Relaxed structures from a DFT study of SiH4 adsorbed on Ge(110), with one H on each top Ge atom

They can include metastable forms and reference structures, such as a clean host or a free molecule. Learned potentials proposed many of the starting structures, and made any amorphous part.

A slab (Ge60H28Si), relaxed in r2SCAN+rVV10 with the first 24 atoms held:
89
Lattice="11.9997 0 0 0 11.3135 0 0 0 27" pbc="T T F"
H 2 0.518 5
H 6 0.518 5
H 10 0.518 5
H 0 3.724 5
H 4 3.724 5
H 8 3.724 5
H 2 6.175 5
H 6 6.175 5
H 10 6.175 5
H 0 9.381 5
H 4 9.381 5
H 8 9.381 5
Ge 2 1.414 6.253
Ge 6 1.414 6.253
Ge 10 1.414 6.253
Ge 0 2.828 6.253
Ge 4 2.828 6.253
Ge 8 2.828 6.253
Ge 2 7.071 6.253
Ge 6 7.071 6.253
Ge 10 7.071 6.253
Ge 0 8.485 6.253
Ge 4 8.485 6.253
Ge 8 8.485 6.253
Ge 6 -0.001 8.233
Ge 10 -0.001 8.233
Ge 0 4.244 8.232
Ge 4 4.244 8.232
Ge 8 4.243 8.233
Ge 2 5.656 8.233
Ge 6 5.656 8.233
Ge 9.999 5.656 8.233
Ge 0 9.899 8.233
Ge 4 9.9 8.233
Ge 8 9.9 8.233
Ge 2 11.311 8.231
Ge 2 1.415 10.22
Ge 6 1.413 10.225
Ge 10 1.413 10.225
Ge -0.001 2.829 10.224
Ge 4 2.829 10.223
Ge 8 2.829 10.226
Ge 2 7.069 10.226
Ge 5.999 7.069 10.226
Ge 9.999 7.07 10.226
Ge 0 8.485 10.226
Ge 3.999 8.485 10.225
Ge 7.999 8.486 10.225
Ge 2 0.001 12.211
Ge 5.999 -0.001 12.218
Ge 10 -0.001 12.219
Ge 0 4.242 12.217
Ge 4 4.239 12.219
Ge 7.999 4.242 12.22
Ge 2.001 5.654 12.22
Ge 5.998 5.655 12.22
Ge 10 5.656 12.219
Ge 0 9.899 12.219
Ge 3.999 9.899 12.219
Ge 7.999 9.899 12.219
Ge 1.996 1.43 14.183
Ge 6 1.425 14.193
Ge 9.999 1.428 14.191
Ge 4.001 2.809 14.194
Ge 7.999 2.812 14.192
Ge 11.997 2.814 14.19
Ge 2 7.085 14.192
Ge 5.998 7.087 14.192
Ge 10 7.086 14.191
Ge 0.001 8.47 14.192
Ge 3.998 8.471 14.192
Ge 7.999 8.469 14.191
H 1.989 0.508 15.418
H 6.003 0.525 15.443
H 10.001 0.531 15.445
H 4.003 3.713 15.44
H 7.999 3.708 15.445
H 11.997 3.713 15.441
H 2 6.187 15.445
H 5.998 6.191 15.445
H 10 6.19 15.444
H 0.002 9.367 15.445
H 3.998 9.37 15.445
H 7.999 9.366 15.444
H 1.957 2.795 17.256
H 3.837 1.28 17.422
Si 2.587 1.734 18.078
H 1.653 0.592 18.214
H 2.904 2.277 19.421

A slab (Ge60H28Si), relaxed in r2SCAN+rVV10 with the first 24 atoms held:
89
Lattice="11.9997 0 0 0 11.3135 0 0 0 27" pbc="T T F"
H 2 0.518 5
H 6 0.518 5
H 10 0.518 5
H 0 3.724 5
H 4 3.724 5
H 8 3.724 5
H 2 6.175 5
H 6 6.175 5
H 10 6.175 5
H 0 9.381 5
H 4 9.381 5
H 8 9.381 5
Ge 2 1.414 6.253
Ge 6 1.414 6.253
Ge 10 1.414 6.253
Ge 0 2.828 6.253
Ge 4 2.828 6.253
Ge 8 2.828 6.253
Ge 2 7.071 6.253
Ge 6 7.071 6.253
Ge 10 7.071 6.253
Ge 0 8.485 6.253
Ge 4 8.485 6.253
Ge 8 8.485 6.253
Ge 2 -0.001 8.233
Ge 6 -0.001 8.233
Ge 10 -0.001 8.233
Ge 0 4.243 8.233
Ge 4 4.243 8.233
Ge 8 4.243 8.233
Ge 2 5.655 8.232
Ge 6 5.656 8.233
Ge 10 5.656 8.233
Ge 0 9.9 8.232
Ge 4 9.9 8.232
Ge 8 9.9 8.233
Ge 2 1.413 10.225
Ge 6 1.413 10.226
Ge 10 1.413 10.226
Ge 0.001 2.829 10.226
Ge 4 2.829 10.226
Ge 8 2.829 10.225
Ge 2 7.071 10.222
Ge 6 7.069 10.226
Ge 10 7.069 10.226
Ge 0 8.485 10.223
Ge 4 8.485 10.223
Ge 8 8.485 10.226
Ge 6 -0.001 12.218
Ge 10 -0.001 12.218
Ge 0.001 4.243 12.22
Ge 3.999 4.243 12.22
Ge 8 4.242 12.219
Ge 2 5.66 12.217
Ge 6 5.655 12.22
Ge 10 5.655 12.22
Ge 0 9.898 12.216
Ge 4 9.898 12.215
Ge 8 9.899 12.22
Ge 2 11.311 12.218
Ge 2 1.425 14.192
Ge 5.999 1.429 14.191
Ge 10.001 1.429 14.191
Ge 0.002 2.812 14.192
Ge 3.999 2.812 14.192
Ge 8 2.811 14.191
Ge 2 7.091 14.19
Ge 6 7.085 14.192
Ge 10 7.085 14.192
Ge 4.004 8.472 14.19
Ge 8 8.469 14.192
Ge 11.996 8.472 14.19
H 2 0.525 15.443
H 5.999 0.532 15.444
H 10.001 0.532 15.444
H 0.002 3.708 15.446
H 3.998 3.708 15.446
H 8 3.708 15.444
H 2 6.178 15.431
H 5.998 6.189 15.446
H 10.002 6.189 15.446
H 4.013 9.379 15.434
H 8 9.365 15.445
H 11.987 9.378 15.435
H 2.002 9.489 17.361
H 0.797 7.428 17.76
H 3.22 7.435 17.752
Si 2.007 8.21 18.11
H 2.012 8.49 19.565

A slab (Ge60H28Si), relaxed in r2SCAN+rVV10 with the first 24 atoms held:
89
Lattice="11.9997 0 0 0 11.3135 0 0 0 27" pbc="T T F"
H 2 0.518 5
H 6 0.518 5
H 10 0.518 5
H 0 3.724 5
H 4 3.724 5
H 8 3.724 5
H 2 6.175 5
H 6 6.175 5
H 10 6.175 5
H 0 9.381 5
H 4 9.381 5
H 8 9.381 5
Ge 2 1.414 6.253
Ge 6 1.414 6.253
Ge 10 1.414 6.253
Ge 0 2.828 6.253
Ge 4 2.828 6.253
Ge 8 2.828 6.253
Ge 2 7.071 6.253
Ge 6 7.071 6.253
Ge 10 7.071 6.253
Ge 0 8.485 6.253
Ge 4 8.485 6.253
Ge 8 8.485 6.253
Ge 0 4.244 8.232
Ge 4 4.243 8.233
Ge 8 4.244 8.232
Ge 2 5.656 8.233
Ge 6 5.656 8.233
Ge 10 5.656 8.233
Ge 0 9.9 8.233
Ge 4 9.9 8.233
Ge 8 9.9 8.233
Ge 2 11.312 8.233
Ge 6 11.312 8.233
Ge 10 11.312 8.231
Ge 2 1.413 10.225
Ge 6 1.413 10.226
Ge 10 1.414 10.221
Ge 0 2.829 10.223
Ge 4 2.829 10.225
Ge 8 2.828 10.223
Ge 2 7.07 10.226
Ge 6 7.07 10.226
Ge 10 7.07 10.225
Ge 0 8.486 10.226
Ge 4 8.486 10.226
Ge 8 8.486 10.226
Ge 2 0 12.22
Ge 6 0 12.22
Ge 10 0.004 12.215
Ge -0.001 4.241 12.216
Ge 4 4.242 12.219
Ge 8 4.241 12.216
Ge 1.999 5.655 12.219
Ge 6 5.655 12.219
Ge 10 5.655 12.218
Ge -0.001 9.9 12.22
Ge 4 9.899 12.22
Ge 8.001 9.9 12.22
Ge 2 1.429 14.193
Ge 6 1.429 14.193
Ge 10 1.431 14.189
Ge 0.002 2.815 14.191
Ge 3.999 2.813 14.192
Ge 7.998 2.815 14.191
Ge 1.999 7.086 14.191
Ge 6 7.086 14.191
Ge 10 7.082 14.192
Ge 4 8.469 14.191
Ge 8.001 8.469 14.192
Ge 11.998 8.469 14.191
H 1.999 0.532 15.446
H 6 0.532 15.446
H 10 0.516 15.428
H 0.007 3.721 15.436
H 3.999 3.71 15.444
H 7.992 3.723 15.436
H 1.998 6.189 15.444
H 6 6.189 15.444
H 10.001 6.184 15.444
H 4 9.365 15.444
H 8.001 9.365 15.445
H 11.998 9.365 15.445
H 10.06 3.92 17.481
H 8.797 1.862 17.668
H 11.216 1.813 17.759
Si 10.006 2.587 18.128
H 9.954 2.754 19.6
